Relaxed structures from a DFT study of these cases:
- Si on Ga's site with added H near the interface of amorphous SiO2 on amorphous InGaZnO4 (model 2)
- Si on Ga's site near the interface of amorphous SiO2 on amorphous InGaZnO4 (model 2)

They can include metastable forms and reference structures, such as a clean host or a free molecule. Learned potentials proposed many of the starting structures, and made any amorphous part.

A periodic cell (Ga19HIn20O150Si36Zn20, charge +2), relaxed in r2SCAN:
246
Lattice="11 0 0 0 11 0 0 0 26.7144" pbc="T T T"
In 0.027 9.033 0.024
In 8.431 5.795 0.062
Zn 9.052 1.168 0.234
O 7.018 1.461 0.192
O 3.56 9.049 0.165
O 7.279 3.961 0.537
Zn 10.77 3.521 0.591
O 6.74 6.904 0.745
Zn 5.894 0.152 0.921
O 6.81 9.475 0.902
O 9.773 10.546 0.977
Ga 2.577 10.511 1.102
Zn 2.689 7.553 1.218
O 9.771 7.798 1.261
Zn 2.413 2.545 1.696
O 3.973 6.226 1.691
O 4.255 0.065 1.806
O 9.603 2.429 1.841
O 1.463 9.173 1.804
O 1.067 4.082 2.001
O 9.107 5.341 2.098
O 1.662 0.849 2.173
In 8.531 9.212 2.211
Zn 10.749 6.55 2.308
Zn 10.63 0.707 2.409
In 7.914 3.466 2.56
In 5.74 6.661 2.575
O 3.509 3.283 3.048
O 1.502 6.831 2.96
In 2.84 5.223 3.159
O 6.636 2.041 3.39
O 7.486 7.663 3.441
Ga 4.587 10.288 3.474
O 8.999 10.793 3.514
Ga 1.649 8.601 3.609
In 0.043 3.578 3.728
O 6.777 5.086 3.657
O 3.56 8.771 3.709
Ga 8.517 6.015 3.818
O 6.386 10.218 3.803
Zn 4.848 2.387 4.069
Zn 1.97 0.857 4.244
Ga 7.468 0.667 4.305
O 0.203 1.642 4.294
O 9.166 4.093 4.415
O 4.448 6.252 4.415
O 10.066 6.788 4.441
O 3.892 0.619 4.554
O 0.935 10.025 4.597
Zn 10.125 0.118 5.131
O 1.53 4.645 5.079
Zn 6.92 8.693 5.093
Ga 5.745 5.155 5.322
Ga 3.728 7.713 5.418
O 1.813 7.801 5.547
O 8.615 1.334 5.63
O 4.594 3.658 5.643
O 5.036 9.016 5.97
Ga 2.78 3.654 6.113
In 0.284 6.304 6.054
O 6.664 6.772 6.122
O 8.3 9.583 6.14
O 2.371 1.85 6.313
O 6.146 1.015 6.424
In 8.985 3.26 6.38
Ga 1.104 9.476 6.41
O 7.026 4.268 6.47
In 4.367 0.023 6.568
O 0.004 10.976 6.935
O 3.975 6.69 7.031
O 9.529 5.325 7.148
Zn 7.856 0.388 7.264
Ga 0.848 1.547 7.32
Zn 6.117 2.744 7.35
Ga 7.739 5.846 7.314
O 2.683 9.914 7.279
O 10.82 3.027 7.431
Zn 5.533 7.761 7.448
O 10.926 8.351 7.472
Ga 9.12 8.845 7.562
O 2.816 4.154 7.901
O 8.022 2.295 8.136
O 1.046 6.079 8.113
Ga 2.991 5.973 8.378
O 8.241 7.427 8.381
Zn 10.917 4.552 8.602
O 4.335 0.835 8.656
O 8.496 10.142 8.798
Zn 3.387 2.635 8.866
O 5.598 8.84 9
O 1.613 1.414 9.073
O 7.059 5.387 9.108
O 5.491 3.313 9.16
Ga 0.726 7.739 9.195
In 2.691 10.547 9.214
O 2.58 7.478 9.616
H 4.881 8.604 9.6
O 4.408 5.727 9.75
Ga 8.596 2.683 9.804
Ga 8.752 6.23 9.827
Si 5.739 4.765 9.87
O 0.772 9.657 9.979
Zn 9.978 10.583 10.007
O 9.441 4.43 10.132
O 9.969 1.52 10.179
O 10.341 7.194 10.246
In 7.269 9.015 10.251
In 5.255 1.312 10.545
Ga 0.677 2.004 10.564
O 3.623 2.577 10.838
O 1.029 3.802 10.842
O 7.357 2.096 11.088
O 3.478 10.599 11.126
Ga 3.635 7.025 11.162
O 7.905 7.163 11.192
O 6.161 10.552 11.301
O 6.053 4.729 11.486
O 8.893 9.776 11.533
Ga 2.71 3.85 11.702
O 5.263 7.81 11.789
Zn 10.569 4.658 11.915
In 1.568 10.07 11.944
O 0.905 1.079 12.127
O 3.071 5.597 12.227
In 9.664 7.936 12.325
O 2.7 8.226 12.348
In 7.655 0.375 12.463
Zn 6.947 3.366 12.608
In 6.668 6.413 12.737
O 10.797 6.284 12.833
In 4.438 9.563 12.754
Zn 1.433 7.066 13.297
O 6.097 1.849 13.396
O 0.304 9.008 13.424
O 2.517 3.399 13.46
O 8.021 4.744 13.471
O 10.283 3.481 13.585
O 9.027 0.771 13.835
O 8.144 7.561 13.829
In 0.865 2.096 13.935
O 2.418 10.454 13.913
O 5.613 10.489 14.143
In 3.409 5.044 14.319
O 5.25 6.194 14.347
Si 9.116 4.127 14.554
Si 1.118 9.837 14.626
Si 5.561 1.014 14.708
O 0.13 0.054 15.068
O 2.129 6.486 15.129
Si 9.483 0.004 15.159
O 4.099 1.53 15.183
O 8.878 9.53 15.276
O 8.242 3.049 15.385
Si 8.132 8.114 15.358
O 3.999 8.202 15.569
O 9.781 5.064 15.709
Si 5.271 7.198 15.67
O 1.592 2.457 15.758
O 6.562 8.122 15.765
O 1.412 8.887 15.881
O 6.551 1.195 15.986
Si 3.125 2.378 16.145
Si 2.523 7.742 16.116
O 3.839 3.953 16.169
O 9.122 0.812 16.49
Si 7.929 1.896 16.476
O 8.868 7.288 16.51
O 5.064 6.174 16.898
Si 9.355 5.86 17.074
Si 4.608 4.725 17.447
O 3.159 1.893 17.666
O 2.633 7.481 17.679
O 5.87 3.877 17.892
O 8.16 5.102 17.854
O 7.943 2.459 17.978
O 10.523 6.14 18.151
O 0.744 0.742 18.416
Si 7.368 3.861 18.52
O 3.592 4.857 18.66
Si 2.012 1.732 18.798
O 1.398 3.155 19.252
Si 2.581 7.897 19.252
O 9.864 9.746 19.267
O 2.999 9.432 19.501
Si 10.852 0.02 19.582
Si 10.838 6.522 19.711
O 1.104 7.518 19.748
O 2.892 1.059 19.98
O 7.391 3.895 20.124
O 3.617 7.017 20.101
Si 3.778 5.423 20.185
O 9.924 1.11 20.364
O 9.669 7.394 20.436
O 0.127 5.122 20.49
Si 9.278 8.961 20.613
Si 2.557 10.59 20.559
Si 1.248 3.954 20.655
O 5.252 5.196 20.719
O 0.959 10.485 20.65
O 7.686 9.028 20.971
O 2.648 4.68 21.053
Si 6.507 4.446 21.374
Si 9.389 0.565 21.806
O 0.96 2.831 21.781
O 9.812 9.95 21.845
O 7.767 0.523 21.898
O 3.181 10.492 22.016
O 7.343 5.489 22.247
Si 7.23 9.999 22.222
O 5.915 3.234 22.258
O 5.639 9.867 22.319
O 10.037 1.481 22.966
Si 4.407 10.614 23.035
Si 0.455 2.242 23.187
O 4.898 1.104 23.404
O 9.625 4.982 23.398
O 8.836 7.403 23.367
Si 8.268 5.882 23.511
Si 5.343 2.628 23.62
O 7.827 9.72 23.717
O 1.396 1.21 24.039
O 3.993 3.375 24.191
O 0.472 3.465 24.233
O 0.955 5.998 24.279
Si 8.88 8.671 24.371
O 3.907 9.931 24.405
Si 10.788 4.888 24.487
O 6.492 2.812 24.767
O 3.223 7.358 24.814
O 10.316 9.192 24.822
O 7.562 5.637 24.917
Si 2.068 6.371 25.39
Si 4.018 8.66 25.377
O 5.597 8.307 25.452
Si 1.236 1.268 25.66
Si 3.497 3.533 25.716
O 8.186 8.18 25.793
O 2.772 4.961 25.923
O 10.254 4.912 26.047
O 10.822 1.831 26.228
O 2.417 2.362 26.264
O 1.561 10.809 26.276
Si 6.397 2.915 26.381
Si 6.757 8.243 26.537
O 1.315 7.143 26.602
O 4.79 3.19 26.687

A periodic cell (Ga19HIn20O150Si36Zn20, charge +2), relaxed in r2SCAN:
246
Lattice="11 0 0 0 11 0 0 0 26.7144" pbc="T T T"
In 8.368 5.759 0.055
In 10.982 9.055 0.074
Zn 9.01 1.182 0.248
O 6.971 1.449 0.199
O 3.54 9.089 0.167
Zn 10.715 3.536 0.613
O 7.242 3.941 0.551
O 6.702 6.891 0.737
Zn 5.849 0.123 0.901
O 6.783 9.463 0.916
O 9.725 10.575 1.022
Ga 2.54 10.541 1.111
Zn 2.668 7.598 1.23
O 9.747 7.857 1.342
Zn 2.318 2.578 1.679
O 3.938 6.263 1.699
O 4.22 0.093 1.812
O 1.451 9.194 1.83
O 9.558 2.443 1.851
O 0.997 4.116 2.034
O 9.065 5.354 2.107
O 1.602 0.874 2.174
Zn 10.714 6.551 2.317
In 8.483 9.262 2.271
Zn 10.556 0.74 2.458
In 7.888 3.474 2.598
In 5.713 6.688 2.57
O 3.455 3.325 2.99
O 1.458 6.846 2.991
In 2.799 5.258 3.163
O 6.619 2.07 3.47
O 7.452 7.679 3.454
Ga 4.557 10.287 3.47
Ga 1.622 8.606 3.64
O 8.939 10.854 3.58
O 6.747 5.112 3.657
O 3.533 8.775 3.72
In 0.014 3.591 3.781
Ga 8.489 6.035 3.83
O 6.355 10.226 3.786
Zn 4.781 2.384 3.913
Zn 1.902 0.814 4.214
O 0.166 1.645 4.333
Ga 7.387 0.679 4.437
O 4.416 6.272 4.408
O 3.833 0.647 4.507
O 9.13 4.087 4.456
O 10.04 6.765 4.487
O 0.928 10.016 4.648
O 1.517 4.624 5.122
Zn 6.884 8.72 5.109
Zn 10.068 0.116 5.197
Ga 5.723 5.234 5.314
Ga 3.715 7.727 5.443
O 4.567 3.653 5.587
O 1.808 7.787 5.589
O 8.584 1.361 5.756
O 4.995 9.045 5.983
Ga 2.741 3.612 6.142
In 0.257 6.318 6.119
O 6.666 6.809 6.12
O 8.292 9.602 6.118
O 6.119 0.932 6.285
O 2.4 1.793 6.403
O 6.995 4.303 6.448
In 4.233 0.077 6.532
In 8.995 3.28 6.464
Ga 1.098 9.461 6.479
Zn 5.903 2.75 6.811
O 4.03 6.649 7.012
O 10.968 10.935 6.964
O 9.527 5.305 7.212
Ga 7.742 5.883 7.311
O 2.674 9.898 7.35
Zn 7.778 0.431 7.365
Ga 0.857 1.455 7.44
O 10.831 2.977 7.506
Zn 5.556 7.807 7.483
O 10.888 8.294 7.467
Ga 9.085 8.881 7.564
O 2.923 4.077 7.922
O 7.872 2.389 8.249
O 1.117 6.048 8.167
Ga 3.038 5.922 8.342
O 8.245 7.442 8.384
O 4.462 0.714 8.665
Zn 0.015 4.493 8.713
Zn 3.297 2.388 8.815
H 6.614 2.993 8.794
O 8.401 10.156 8.794
O 1.643 1.351 9.117
O 5.669 3.329 9.066
O 7.067 5.424 9.1
O 5.433 8.769 9.069
Ga 0.716 7.753 9.217
In 3.555 9.711 9.217
O 2.671 7.608 9.556
O 4.403 5.68 9.741
Ga 8.766 6.197 9.815
Ga 8.638 2.638 9.893
Si 5.772 4.792 9.877
O 0.611 9.519 10.022
Zn 9.913 10.502 10.011
O 9.974 1.444 10.173
O 9.431 4.379 10.173
O 10.395 7.018 10.245
In 7.105 8.941 10.261
Ga 0.687 1.959 10.529
In 5.149 1.192 10.663
O 3.771 2.718 10.726
O 1.026 3.791 10.776
O 7.348 2.055 11.12
Ga 3.733 7.041 11.137
O 3.546 10.578 11.119
O 7.917 7.124 11.178
O 6.133 10.505 11.379
O 6.082 4.716 11.474
O 8.806 9.714 11.511
Ga 2.719 3.865 11.62
In 1.589 10.098 11.776
Zn 10.581 4.668 11.905
O 5.312 7.785 11.887
O 0.95 1.092 12.11
O 3.068 5.613 12.168
In 9.689 7.925 12.274
O 2.72 8.228 12.268
In 7.66 0.324 12.47
Zn 6.949 3.329 12.621
O 10.812 6.278 12.849
In 6.73 6.385 12.763
In 4.399 9.528 12.865
Zn 1.472 7.052 13.204
O 0.324 9.038 13.306
O 6.058 1.834 13.403
O 2.563 3.373 13.376
O 8.036 4.711 13.466
O 10.314 3.484 13.58
O 9.034 0.766 13.822
O 8.21 7.53 13.827
O 2.456 10.441 13.812
In 0.895 2.099 13.906
O 5.624 10.473 14.197
In 3.43 5.013 14.266
O 5.285 6.125 14.35
Si 1.141 9.831 14.508
Si 9.143 4.118 14.55
Si 5.567 1.003 14.733
O 0.169 0.049 15.005
O 2.158 6.463 15.065
Si 9.519 10.997 15.135
O 4.102 1.504 15.218
Si 8.169 8.102 15.344
O 8.913 9.522 15.259
O 8.279 3.035 15.381
O 4.028 8.176 15.49
Si 5.298 7.167 15.642
O 1.612 2.502 15.721
O 9.787 5.067 15.707
O 6.588 8.094 15.721
O 1.438 8.874 15.76
O 6.576 1.202 15.994
Si 2.539 7.732 16.037
Si 3.132 2.39 16.148
O 3.86 3.954 16.147
O 9.162 0.802 16.471
Si 7.965 1.885 16.472
O 8.881 7.293 16.523
O 5.074 6.184 16.9
Si 9.362 5.857 17.075
Si 4.625 4.724 17.427
O 2.633 7.513 17.61
O 3.136 1.924 17.672
O 5.885 3.868 17.869
O 8.167 5.097 17.855
O 7.972 2.453 17.974
O 10.525 6.131 18.157
O 0.727 0.772 18.416
Si 7.377 3.849 18.512
O 3.603 4.846 18.639
Si 1.995 1.757 18.807
Si 2.588 7.915 19.188
O 1.386 3.178 19.268
O 9.841 9.774 19.27
O 2.997 9.451 19.452
Si 10.841 0.039 19.58
Si 10.847 6.542 19.707
O 1.118 7.532 19.702
O 2.875 1.072 19.982
O 3.632 7.035 20.029
O 7.376 3.878 20.118
Si 3.787 5.443 20.151
O 9.928 1.131 20.376
O 9.69 7.421 20.44
O 0.135 5.155 20.511
Si 2.552 10.588 20.533
Si 9.28 8.982 20.622
O 0.955 10.477 20.627
Si 1.254 3.986 20.668
O 5.258 5.223 20.698
O 2.659 4.716 21.038
O 7.691 9.036 20.992
Si 6.499 4.457 21.361
Si 9.389 0.585 21.816
O 0.973 2.871 21.804
O 7.767 0.534 21.916
O 9.817 9.971 21.855
O 3.182 10.466 21.987
O 7.349 5.498 22.225
Si 7.233 10.009 22.241
O 5.887 3.268 22.267
O 5.642 9.879 22.337
O 10.03 1.514 22.969
Si 4.391 10.621 23.022
Si 0.449 2.271 23.198
O 4.854 1.124 23.373
O 9.608 4.98 23.41
O 8.831 7.402 23.384
Si 8.253 5.883 23.505
Si 5.306 2.643 23.617
O 7.828 9.724 23.736
O 1.374 1.226 24.052
O 3.957 3.385 24.2
O 0.465 3.485 24.257
O 0.924 6.023 24.307
Si 8.871 8.668 24.392
O 3.887 9.946 24.396
Si 10.767 4.903 24.505
O 6.45 2.803 24.774
O 3.194 7.378 24.84
O 7.522 5.627 24.899
O 10.299 9.195 24.861
Si 2.039 6.391 25.418
Si 3.996 8.685 25.382
O 5.576 8.329 25.46
Si 1.192 1.284 25.67
Si 3.461 3.546 25.725
O 8.17 8.162 25.808
O 2.745 4.977 25.94
O 10.216 4.925 26.061
O 10.777 1.848 26.235
O 2.371 2.383 26.276
O 1.516 10.827 26.291
Si 6.355 2.903 26.389
Si 6.738 8.239 26.543
O 1.286 7.157 26.634
O 4.752 3.193 26.694

A periodic cell (Ga19HIn20O150Si36Zn20, charge +2), relaxed in r2SCAN:
246
Lattice="11 0 0 0 11 0 0 0 26.7144" pbc="T T T"
In 0.038 9.015 0.018
In 8.433 5.786 0.06
Zn 9.054 1.151 0.211
O 7.022 1.447 0.168
O 3.564 9.032 0.155
O 7.287 3.946 0.531
Zn 10.774 3.503 0.596
O 6.736 6.89 0.738
Zn 5.898 0.143 0.907
O 6.812 9.463 0.89
O 9.772 10.527 0.959
Ga 2.585 10.495 1.086
Zn 2.706 7.544 1.225
O 9.786 7.775 1.255
Zn 2.417 2.541 1.694
O 3.979 6.212 1.705
O 4.26 0.045 1.792
O 9.604 2.401 1.825
O 1.476 9.159 1.81
O 1.065 4.072 2.016
O 1.651 0.84 2.138
O 9.114 5.323 2.098
In 8.54 9.196 2.19
Zn 10.767 6.529 2.302
Zn 10.62 0.695 2.394
In 7.934 3.455 2.556
In 5.751 6.646 2.578
O 3.524 3.276 3.039
O 1.508 6.815 2.988
In 2.854 5.213 3.18
O 6.655 2.021 3.358
O 7.504 7.654 3.416
Ga 4.596 10.269 3.466
O 9.028 10.763 3.514
Ga 1.671 8.585 3.619
O 6.793 5.074 3.673
O 3.58 8.743 3.694
In 0.065 3.563 3.756
Ga 8.529 6.007 3.806
O 6.401 10.212 3.77
Zn 4.875 2.38 4.038
Zn 1.96 0.797 4.176
Ga 7.489 0.653 4.277
O 0.225 1.618 4.3
O 9.171 4.04 4.42
O 4.464 6.239 4.43
O 3.876 0.629 4.49
O 10.08 6.748 4.455
O 0.985 9.995 4.633
Zn 10.146 0.094 5.143
O 1.575 4.598 5.101
Zn 6.919 8.706 5.059
Ga 5.761 5.156 5.343
Ga 3.758 7.71 5.433
O 8.606 1.283 5.634
O 4.641 3.629 5.645
O 1.85 7.773 5.585
O 5.021 9.054 5.949
Ga 2.82 3.586 6.129
In 0.337 6.289 6.069
O 6.713 6.809 6.063
O 8.284 9.543 6.16
O 6.097 1.034 6.383
O 2.457 1.767 6.409
In 9.038 3.189 6.398
In 4.243 0.157 6.544
O 7.078 4.312 6.524
Ga 1.152 9.458 6.474
O 0.003 10.925 6.93
O 4.048 6.664 7.049
O 9.651 5.264 7.081
Ga 7.909 5.893 7.122
Zn 7.767 0.333 7.247
Zn 6.119 2.748 7.34
Ga 0.897 1.435 7.425
O 10.879 2.957 7.436
Zn 5.596 7.838 7.404
O 2.72 9.905 7.353
O 10.924 8.303 7.473
Ga 9.126 8.839 7.586
O 2.869 4.079 7.905
O 8.009 2.252 8.113
O 1.117 6.083 8.198
Ga 3.006 5.921 8.335
O 8.329 7.282 8.337
Zn 0.051 4.468 8.629
O 4.437 0.714 8.709
O 8.4 10.068 8.81
Zn 3.263 2.425 8.859
O 1.603 1.39 9.134
O 6.604 5.643 9.116
O 5.488 8.645 9.087
O 5.571 3.293 9.175
Ga 0.741 7.832 9.23
In 3.628 9.717 9.228
H 6.379 6.573 9.289
O 2.66 7.711 9.579
Ga 8.518 2.652 9.803
Ga 8.886 6.258 9.835
O 4.125 5.599 9.88
Si 5.492 4.685 9.97
O 0.554 9.59 10.028
Zn 9.866 10.564 10.034
O 9.313 4.433 10.054
O 9.89 1.505 10.199
O 10.445 7.106 10.307
In 7.088 9.04 10.323
Ga 0.614 1.989 10.528
In 5.194 1.341 10.606
O 3.66 2.734 10.798
O 0.929 3.835 10.772
O 7.309 2.113 11.122
O 7.88 7.133 11.122
O 3.524 10.582 11.125
Ga 3.621 7.082 11.193
O 6.095 10.598 11.36
O 5.937 4.722 11.54
Ga 2.619 3.922 11.647
O 8.758 9.762 11.556
In 1.565 10.145 11.763
Zn 10.538 4.688 11.93
O 5.247 7.813 11.887
O 0.89 1.125 12.109
O 2.922 5.671 12.245
In 9.655 7.982 12.306
O 2.653 8.268 12.325
In 7.605 0.384 12.505
Zn 6.916 3.374 12.639
In 6.673 6.418 12.743
O 10.721 6.3 12.885
In 4.347 9.586 12.869
Zn 1.404 7.054 13.239
O 0.278 9.076 13.315
O 6.061 1.87 13.433
O 2.486 3.409 13.4
O 8.01 4.758 13.453
O 10.271 3.501 13.579
O 9.017 0.806 13.826
O 8.132 7.584 13.805
O 2.411 10.497 13.818
In 0.852 2.104 13.919
O 5.612 10.505 14.191
In 3.376 5.035 14.298
O 5.244 6.145 14.351
Si 9.106 4.148 14.545
Si 1.107 9.862 14.51
Si 5.547 1.03 14.747
O 0.132 0.072 15.022
Si 9.484 0.027 15.139
O 2.105 6.482 15.1
O 4.076 1.528 15.209
Si 8.12 8.135 15.335
O 8.854 9.56 15.251
O 8.227 3.068 15.368
O 3.989 8.198 15.493
Si 5.256 7.184 15.643
O 1.579 2.497 15.738
O 9.762 5.081 15.706
O 6.549 8.107 15.742
O 1.411 8.906 15.762
O 6.544 1.225 16.017
Si 2.503 7.76 16.05
Si 3.102 2.397 16.152
O 3.822 3.965 16.16
O 9.131 0.837 16.474
Si 7.937 1.921 16.473
O 8.872 7.322 16.486
O 5.025 6.202 16.9
Si 9.342 5.891 17.062
Si 4.596 4.739 17.433
O 2.606 7.544 17.623
O 3.132 1.918 17.672
O 8.138 5.15 17.846
O 5.869 3.895 17.859
O 7.967 2.502 17.968
O 10.509 6.16 18.141
O 0.728 0.769 18.422
Si 7.361 3.893 18.502
O 3.591 4.85 18.658
Si 1.994 1.757 18.81
Si 2.573 7.925 19.205
O 1.384 3.181 19.261
O 9.852 9.769 19.267
O 2.984 9.459 19.474
Si 10.841 0.041 19.587
Si 10.832 6.542 19.699
O 1.107 7.527 19.721
O 2.876 1.081 19.989
O 3.625 7.043 20.035
O 7.364 3.919 20.106
Si 3.77 5.451 20.17
O 9.915 1.127 20.376
O 9.672 7.416 20.432
O 0.109 5.145 20.488
Si 9.275 8.979 20.612
O 0.951 10.498 20.649
Si 2.549 10.603 20.55
Si 1.237 3.986 20.66
O 5.233 5.226 20.736
O 2.63 4.731 21.046
O 7.685 9.041 20.974
Si 6.49 4.458 21.367
Si 9.387 0.577 21.818
O 0.959 2.862 21.79
O 9.811 9.962 21.849
O 7.765 0.531 21.92
O 3.185 10.487 22.002
O 5.901 3.236 22.243
O 7.343 5.48 22.248
Si 7.232 10.003 22.232
O 5.642 9.866 22.326
O 10.043 1.491 22.975
Si 4.403 10.611 23.029
Si 0.463 2.251 23.189
O 4.89 1.102 23.399
O 9.627 4.971 23.407
O 8.836 7.392 23.363
Si 8.269 5.871 23.51
Si 5.338 2.627 23.609
O 7.832 9.712 23.724
O 1.406 1.212 24.03
O 3.99 3.374 24.186
O 0.482 3.463 24.248
O 0.952 5.997 24.289
Si 8.884 8.658 24.37
O 3.902 9.921 24.396
Si 10.79 4.883 24.497
O 6.491 2.812 24.753
O 3.225 7.344 24.808
O 10.323 9.173 24.819
O 7.562 5.628 24.916
Si 2.074 6.36 25.393
O 5.6 8.298 25.439
Si 4.021 8.649 25.366
Si 1.243 1.256 25.653
Si 3.5 3.523 25.713
O 8.19 8.164 25.792
O 2.775 4.95 25.927
O 10.257 4.902 26.057
O 10.829 1.816 26.222
O 2.422 2.35 26.262
O 1.567 10.792 26.26
Si 6.403 2.906 26.369
Si 6.757 8.229 26.528
O 1.329 7.131 26.612
O 4.796 3.179 26.68

A periodic cell (Ga19HIn20O150Si36Zn20, charge +2), relaxed in r2SCAN:
246
Lattice="11 0 0 0 11 0 0 0 26.7144" pbc="T T T"
In 0.001 9.022 0.039
In 8.415 5.783 0.08
Zn 9.033 1.157 0.227
O 6.997 1.453 0.176
O 3.538 9.041 0.158
Zn 10.751 3.508 0.607
O 7.262 3.952 0.552
O 6.726 6.898 0.747
Zn 5.877 0.15 0.919
O 6.786 9.468 0.906
O 9.744 10.534 0.982
Ga 2.554 10.5 1.093
Zn 2.676 7.55 1.228
O 9.748 7.791 1.281
Zn 2.389 2.54 1.699
O 3.957 6.222 1.697
O 4.231 0.054 1.793
O 9.579 2.409 1.83
O 1.45 9.161 1.816
O 1.045 4.072 2.022
O 1.621 0.843 2.146
O 9.095 5.327 2.111
In 8.5 9.212 2.23
Zn 10.73 6.54 2.322
Zn 10.58 0.704 2.422
In 7.911 3.448 2.579
In 5.73 6.646 2.577
O 3.503 3.287 3.031
O 1.482 6.815 2.984
In 2.833 5.221 3.176
O 6.624 2.025 3.392
O 7.47 7.649 3.45
Ga 4.569 10.27 3.459
O 8.973 10.791 3.535
Ga 1.635 8.583 3.628
O 6.77 5.071 3.663
O 3.545 8.752 3.705
In 0.055 3.568 3.768
Ga 8.503 6.002 3.829
O 6.367 10.202 3.78
Zn 4.835 2.387 4.038
Zn 1.929 0.792 4.182
O 0.2 1.622 4.311
Ga 7.419 0.657 4.356
O 9.165 4.058 4.43
O 4.444 6.24 4.413
O 3.843 0.626 4.493
O 10.054 6.756 4.465
O 0.942 9.998 4.633
Zn 10.111 0.087 5.15
O 1.542 4.603 5.125
Zn 6.88 8.691 5.097
Ga 5.739 5.151 5.329
Ga 3.731 7.712 5.424
O 1.81 7.777 5.576
O 8.609 1.302 5.658
O 4.599 3.63 5.659
O 5.007 9.031 5.973
In 0.283 6.295 6.084
O 6.662 6.758 6.125
O 8.28 9.553 6.139
Ga 2.783 3.599 6.165
O 6.118 0.985 6.31
O 2.439 1.778 6.431
In 9.022 3.208 6.406
O 7.053 4.256 6.45
In 4.251 0.111 6.521
Ga 1.112 9.447 6.472
O 10.979 10.92 6.943
O 3.992 6.659 7.007
Zn 6.098 2.717 7.241
O 9.576 5.27 7.158
Zn 7.792 0.343 7.264
Ga 7.786 5.827 7.268
O 2.686 9.897 7.34
Ga 0.88 1.428 7.43
O 10.85 2.943 7.469
Zn 5.558 7.772 7.461
O 10.893 8.297 7.485
Ga 9.084 8.828 7.577
O 2.832 4.086 7.955
O 7.982 2.249 8.14
O 1.091 6.072 8.172
Ga 3 5.936 8.33
O 8.256 7.36 8.37
Zn 0.004 4.486 8.619
O 4.434 0.705 8.659
O 8.38 10.091 8.801
Zn 3.254 2.409 8.865
O 1.607 1.335 9.139
O 5.463 3.283 9.069
O 7.088 5.309 9.091
O 5.426 8.723 9.056
Ga 0.683 7.747 9.231
In 3.585 9.724 9.194
O 2.632 7.606 9.597
Si 5.71 4.741 9.713
O 4.433 5.757 9.655
Ga 8.602 2.655 9.789
Ga 8.746 6.168 9.81
Zn 9.839 10.537 10.023
O 9.436 4.371 10.133
O 0.483 9.477 10.107
O 9.925 1.465 10.225
O 10.373 6.985 10.273
In 7.059 8.969 10.263
In 5.352 1.4 10.439
Ga 0.651 1.96 10.542
O 3.676 2.544 10.849
O 1.029 3.799 10.802
O 7.348 2.162 11.106
Ga 3.727 7.07 11.135
O 3.463 10.435 11.114
O 7.883 7.099 11.174
O 6.093 10.627 11.269
O 5.91 4.714 11.43
O 8.725 9.719 11.544
Ga 2.696 3.786 11.664
H 4.941 4.909 11.773
In 1.542 10.095 11.776
Zn 10.584 4.704 11.861
O 5.322 7.859 11.881
O 0.931 1.111 12.142
O 3.59 5.405 12.114
In 9.679 7.946 12.214
O 2.697 8.072 12.369
In 7.57 0.329 12.496
Zn 7.031 3.362 12.641
In 6.742 6.533 12.831
In 4.356 9.579 12.839
O 10.761 6.287 12.876
O 6.096 1.923 13.434
O 2.341 3.572 13.434
Zn 1.328 7.156 13.375
O 0.311 9.036 13.365
O 7.985 4.819 13.451
O 10.221 3.529 13.565
O 9.008 0.788 13.79
O 2.465 10.423 13.805
In 0.797 2.158 13.917
O 8.233 7.637 13.855
O 5.66 10.543 14.119
In 3.408 5.105 14.293
O 5.287 6.21 14.378
Si 9.091 4.2 14.543
Si 1.144 9.873 14.533
Si 5.581 1.059 14.722
O 0.16 0.097 14.98
Si 9.509 0.067 15.122
O 2.142 6.531 15.131
O 4.104 1.551 15.187
O 8.892 9.612 15.346
O 8.181 3.133 15.353
Si 8.18 8.179 15.384
O 4.032 8.242 15.554
O 1.596 2.474 15.723
O 9.754 5.12 15.708
Si 5.298 7.228 15.688
O 6.598 8.143 15.763
O 1.444 8.949 15.811
O 6.58 1.217 15.999
Si 3.119 2.412 16.133
O 3.836 3.992 16.14
Si 2.544 7.805 16.098
O 9.2 0.947 16.423
Si 7.949 1.964 16.452
O 8.906 7.354 16.543
O 5.056 6.218 16.918
Si 9.353 5.906 17.09
Si 4.604 4.752 17.434
O 3.147 1.946 17.657
O 2.627 7.556 17.661
O 5.871 3.903 17.866
O 8.14 5.164 17.858
O 7.972 2.52 17.956
O 10.531 6.143 18.162
O 0.743 0.772 18.412
Si 7.364 3.902 18.512
O 3.586 4.87 18.647
Si 2.007 1.766 18.796
Si 2.586 7.931 19.247
O 1.387 3.184 19.257
O 9.871 9.771 19.262
O 3.002 9.462 19.509
Si 10.852 0.05 19.581
Si 10.844 6.54 19.721
O 1.115 7.531 19.746
O 2.897 1.09 19.967
O 7.376 3.912 20.115
O 3.632 7.038 20.068
Si 3.776 5.443 20.171
O 9.915 1.134 20.359
O 9.676 7.42 20.432
O 0.122 5.144 20.509
Si 9.281 8.986 20.608
O 0.963 10.523 20.649
Si 2.56 10.627 20.561
Si 1.245 3.977 20.666
O 5.245 5.209 20.712
O 2.644 4.713 21.045
O 7.689 9.048 20.962
Si 6.493 4.452 21.375
Si 9.383 0.586 21.803
O 0.967 2.849 21.788
O 9.815 9.973 21.838
O 7.761 0.536 21.896
O 3.186 10.535 22.015
Si 7.228 10.011 22.22
O 5.894 3.236 22.252
O 7.33 5.485 22.257
O 5.637 9.874 22.314
O 10.031 1.503 22.96
Si 4.41 10.621 23.041
Si 0.453 2.253 23.191
O 4.913 1.102 23.428
O 9.608 4.978 23.411
O 8.819 7.402 23.369
Si 8.254 5.881 23.522
Si 5.336 2.636 23.626
O 7.829 9.727 23.711
O 1.385 1.212 24.037
O 3.977 3.371 24.19
O 0.468 3.472 24.24
O 0.931 6.004 24.291
Si 8.869 8.67 24.376
O 3.896 9.918 24.394
Si 10.772 4.888 24.502
O 6.485 2.839 24.767
O 3.205 7.349 24.815
O 10.307 9.181 24.829
O 7.55 5.642 24.929
Si 2.051 6.367 25.399
Si 4.003 8.652 25.375
O 5.581 8.299 25.452
Si 1.218 1.26 25.66
Si 3.479 3.525 25.717
O 8.169 8.187 25.795
O 2.753 4.953 25.924
O 10.238 4.902 26.06
O 10.803 1.825 26.221
O 2.4 2.354 26.264
O 1.539 10.797 26.266
Si 6.383 2.916 26.384
Si 6.741 8.239 26.54
O 1.301 7.135 26.614
O 4.774 3.184 26.684
